Relaxed structures: P-3m1 MgCl2(0001) on Pnma GeSe(100)

6 cells of MgCl2(0001) on 4 of GeSe(100), with [11-20] along [010]; the film is strained by +4.7% and −2.6% in the plane and −0.4% along its normal. The learned potential PET-MAD placed the film on the substrate, for up to three pairs of terminations. DFT then relaxed up to 6 Å on each side of the interface, with the rest of the substrate held and the rest of the film rigid, and the same atoms of each slab alone.

The interface (48 Cl, 40 Ge, 24 Mg and 40 Se atoms), relaxed in r2SCAN+rVV10:
152
Lattice="3.7854 0 0 0 18.2844 0 0 0 61.44" pbc="T T F"
Ge 2.833 2.819 6.634
Ge 2.833 7.391 6.634
Ge 2.833 11.962 6.634
Ge 2.833 16.533 6.634
Se 0.943 4.536 6.846
Se 0.943 9.107 6.846
Se 0.943 13.678 6.846
Se 0.943 18.25 6.846
Se 2.837 2.262 9.107
Se 2.837 6.833 9.107
Se 2.837 11.404 9.107
Se 2.837 15.975 9.107
Ge 0.944 0.552 9.322
Ge 0.944 5.123 9.322
Ge 0.944 9.694 9.322
Ge 0.944 14.265 9.322
Ge 2.839 4.04 12.15
Ge 2.839 8.611 12.15
Ge 2.839 13.182 12.15
Ge 2.839 17.753 12.15
Se 0.946 2.337 12.418
Se 0.946 6.908 12.418
Se 0.946 11.479 12.418
Se 0.946 16.05 12.418
Se 2.839 0.052 14.646
Se 2.839 4.623 14.646
Se 2.839 9.194 14.646
Se 2.839 13.765 14.646
Ge 0.946 1.754 14.914
Ge 0.946 6.325 14.914
Ge 0.946 10.896 14.914
Ge 0.946 15.467 14.914
Ge 2.839 2.817 17.602
Ge 2.839 7.388 17.602
Ge 2.839 11.959 17.602
Ge 2.839 16.53 17.602
Se 0.946 4.519 17.87
Se 0.946 9.091 17.87
Se 0.946 13.662 17.87
Se 0.946 18.233 17.87
Se 2.839 2.234 20.098
Se 2.839 6.805 20.098
Se 2.839 11.376 20.098
Se 2.839 15.947 20.098
Ge 0.946 0.531 20.366
Ge 0.946 5.103 20.366
Ge 0.946 9.674 20.366
Ge 0.946 14.245 20.366
Ge 2.839 4.04 23.054
Ge 2.839 8.611 23.054
Ge 2.839 13.182 23.054
Ge 2.839 17.753 23.054
Se 0.946 2.337 23.322
Se 0.946 6.908 23.322
Se 0.946 11.479 23.322
Se 0.946 16.05 23.322
Se 2.839 0.052 25.55
Se 2.839 4.623 25.55
Se 2.839 9.194 25.55
Se 2.839 13.765 25.55
Ge 0.946 1.754 25.818
Ge 0.946 6.325 25.818
Ge 0.946 10.896 25.818
Ge 0.946 15.467 25.818
Ge 2.906 7.415 28.566
Ge 2.925 11.98 28.644
Ge 2.934 2.821 28.652
Ge 2.953 16.544 28.652
Se 1.035 4.542 28.837
Se 1.013 9.135 28.777
Se 1.036 13.698 28.861
Se 1.058 18.266 28.853
Se 2.958 2.267 31.147
Se 2.907 6.861 31.061
Se 2.91 11.373 31.123
Se 2.96 15.975 31.145
Ge 1.071 0.541 31.322
Ge 1.016 5.149 31.29
Ge 1.013 9.643 31.255
Ge 1.066 14.251 31.331
Cl 3.551 0.572 34.666
Cl 1.689 3.609 34.667
Cl 3.603 6.664 34.676
Cl 1.714 9.718 34.693
Cl 3.576 12.757 34.669
Cl 1.66 15.808 34.656
Mg 1.673 1.572 36.03
Mg 3.589 4.612 36.024
Mg 1.707 7.664 36.039
Mg 3.592 10.724 36.048
Mg 1.677 13.763 36.019
Mg 3.558 16.807 36.014
Cl 3.576 2.571 37.391
Cl 1.702 5.616 37.39
Cl 3.598 8.67 37.398
Cl 1.69 11.729 37.401
Cl 3.564 14.769 37.381
Cl 1.668 17.807 37.38
Cl 1.697 1.716 40.483
Cl 3.59 4.764 40.483
Cl 1.697 7.811 40.483
Cl 3.59 10.859 40.483
Cl 1.697 13.906 40.483
Cl 3.59 16.953 40.483
Mg 3.59 2.718 41.839
Mg 1.698 5.766 41.839
Mg 3.59 8.813 41.839
Mg 1.698 11.86 41.839
Mg 3.59 14.908 41.839
Mg 1.698 17.955 41.839
Cl 3.59 0.673 43.194
Cl 1.697 3.721 43.194
Cl 3.59 6.768 43.194
Cl 1.697 9.816 43.194
Cl 3.59 12.863 43.194
Cl 1.697 15.911 43.194
Cl 1.697 1.716 46.303
Cl 3.59 4.764 46.303
Cl 1.697 7.811 46.303
Cl 3.59 10.859 46.303
Cl 1.697 13.906 46.303
Cl 3.59 16.953 46.303
Mg 3.59 2.718 47.659
Mg 1.698 5.766 47.659
Mg 3.59 8.813 47.659
Mg 1.698 11.86 47.659
Mg 3.59 14.908 47.659
Mg 1.698 17.955 47.659
Cl 3.59 0.673 49.014
Cl 1.697 3.721 49.014
Cl 3.59 6.768 49.014
Cl 1.697 9.816 49.014
Cl 3.59 12.863 49.014
Cl 1.697 15.911 49.014
Cl 1.691 1.589 52.087
Cl 3.584 4.636 52.087
Cl 1.691 7.684 52.087
Cl 3.584 10.731 52.087
Cl 1.691 13.779 52.087
Cl 3.584 16.826 52.087
Mg 3.582 2.588 53.44
Mg 1.689 5.636 53.44
Mg 3.582 8.683 53.44
Mg 1.689 11.73 53.44
Mg 3.582 14.778 53.44
Mg 1.689 17.825 53.44
Cl 3.584 0.545 54.802
Cl 1.691 3.592 54.802
Cl 3.584 6.64 54.802
Cl 1.691 9.687 54.802
Cl 3.584 12.735 54.802
Cl 1.691 15.782 54.802

The strained slab of P-3m1 MgCl2(0001) alone (48 Cl and 24 Mg atoms), relaxed in r2SCAN+rVV10:
72
Lattice="3.7854 0 0 0 18.2844 0 0 0 33.6" pbc="T T F"
Cl 3.603 0.605 6.721
Cl 1.709 3.652 6.721
Cl 3.601 6.698 6.721
Cl 1.709 9.746 6.722
Cl 3.6 12.794 6.721
Cl 1.713 15.843 6.722
Mg 1.709 1.61 8.084
Mg 3.6 4.655 8.086
Mg 1.708 7.703 8.084
Mg 3.6 10.751 8.084
Mg 1.706 13.799 8.084
Mg 3.606 16.848 8.086
Cl 3.604 2.607 9.439
Cl 1.709 5.654 9.438
Cl 3.602 8.701 9.437
Cl 1.709 11.75 9.436
Cl 3.603 14.798 9.438
Cl 1.709 17.846 9.44
Cl 1.714 1.733 12.56
Cl 3.606 4.781 12.56
Cl 1.714 7.828 12.56
Cl 3.606 10.875 12.56
Cl 1.714 13.923 12.56
Cl 3.606 16.97 12.56
Mg 3.607 2.735 13.916
Mg 1.714 5.783 13.916
Mg 3.607 8.83 13.916
Mg 1.714 11.877 13.916
Mg 3.607 14.925 13.916
Mg 1.714 17.972 13.916
Cl 3.607 0.69 15.271
Cl 1.714 3.738 15.271
Cl 3.607 6.785 15.271
Cl 1.714 9.833 15.271
Cl 3.607 12.88 15.271
Cl 1.714 15.927 15.271
Cl 1.714 1.733 18.381
Cl 3.606 4.781 18.381
Cl 1.714 7.828 18.381
Cl 3.606 10.875 18.381
Cl 1.714 13.923 18.381
Cl 3.606 16.97 18.381
Mg 3.607 2.735 19.737
Mg 1.714 5.783 19.737
Mg 3.607 8.83 19.737
Mg 1.714 11.877 19.737
Mg 3.607 14.925 19.737
Mg 1.714 17.972 19.737
Cl 3.607 0.69 21.091
Cl 1.714 3.738 21.091
Cl 3.607 6.785 21.091
Cl 1.714 9.833 21.091
Cl 3.607 12.88 21.091
Cl 1.714 15.927 21.091
Cl 1.708 1.606 24.165
Cl 3.6 4.653 24.165
Cl 1.708 7.701 24.165
Cl 3.6 10.748 24.165
Cl 1.708 13.795 24.165
Cl 3.6 16.843 24.165
Mg 3.599 2.605 25.517
Mg 1.706 5.652 25.517
Mg 3.599 8.7 25.517
Mg 1.706 11.747 25.517
Mg 3.599 14.795 25.517
Mg 1.706 17.842 25.517
Cl 3.6 0.562 26.879
Cl 1.708 3.609 26.879
Cl 3.6 6.657 26.879
Cl 1.708 9.704 26.879
Cl 3.6 12.752 26.879
Cl 1.708 15.799 26.879
